Relaxed surfaces of TlPbTi2Hf4B10 (P3m1)

Miller indices refer to the conventional cell with roughly a = 3.1 Å, c = 24.9 Å. A slab's termination, or an adsorbate's site, needn't be the most stable one. Unless it was free, the lattice is the bulk crystal's, which may come from another functional.

A (01-11) slab (40 B, 16 Hf, 4 Pb, 8 Ti and 4 Tl atoms), relaxed in r2SCAN with the first 27 atoms held:
72
Lattice="3.1462 0 0 -1.5731 24.8528 0 0 0 26.5856" pbc="T T F"
Hf 0 11.121 11.439
B 1.573 19.863 11.389
Hf 0 7.648 11.823
B 1.573 16.395 11.771
Ti 0 4.431 12.177
B 1.573 12.94 12.153
B 0 19.976 12.29
B 1.573 9.486 12.534
B 0 16.495 12.674
B 1.573 6.014 12.916
Ti 1.573 21.554 13.03
B 0 13.038 13.055
Tl 1.573 2.202 13.337
B 0 9.583 13.437
Hf 1.573 18.33 13.385
Pb 0 24.043 13.669
B 0 6.101 13.821
Hf 1.573 14.858 13.768
Hf 1.573 11.42 14.148
B 0 20.162 14.097
Hf 1.573 7.947 14.531
B 0 16.694 14.48
Ti 1.573 4.73 14.886
B 0 13.239 14.861
B 1.573 20.275 14.998
B 0 9.784 15.242
B 1.573 16.793 15.382
B 1.573 5.463 7.893
B 0 5.519 8.399
Hf 1.573 14.281 8.445
Hf 1.573 10.864 8.819
B 0 15.931 9.13
B 0 19.699 9.066
Hf 1.573 7.386 9.156
B 0 12.641 9.455
Ti 1.573 4.145 9.566
B 1.573 19.741 9.559
B 0 9.221 9.813
B 1.573 16.152 9.909
B 0 5.739 10.234
Tl 0 1.82 10.252
B 1.573 12.751 10.342
Ti 0 21.344 10.453
Hf 0 17.972 10.636
Pb 1.573 23.764 10.586
B 1.573 9.309 10.71
B 1.573 5.846 11.121
Hf 0 14.529 11.103
B 0 6.304 15.607
Ti 0 21.859 15.724
B 1.573 13.359 15.769
Hf 0 18.655 16.04
Tl 0 2.441 16.173
B 1.573 9.854 16.151
B 1.573 6.379 16.498
Hf 0 15.237 16.505
Pb 1.573 24.35 16.618
B 1.573 20.44 16.79
Hf 0 11.683 16.861
Hf 0 8.177 17.178
B 1.573 17.042 17.236
Ti 0 4.942 17.444
B 1.573 13.572 17.648
B 0 20.552 17.668
B 1.573 9.99 18.022
B 0 17.259 18.018
B 0 13.6 18.171
Ti 1.573 22.099 18.393
B 0 10.073 18.533
Hf 1.573 18.917 18.691
Tl 1.573 2.848 19.06
Pb 0 24.464 19.589
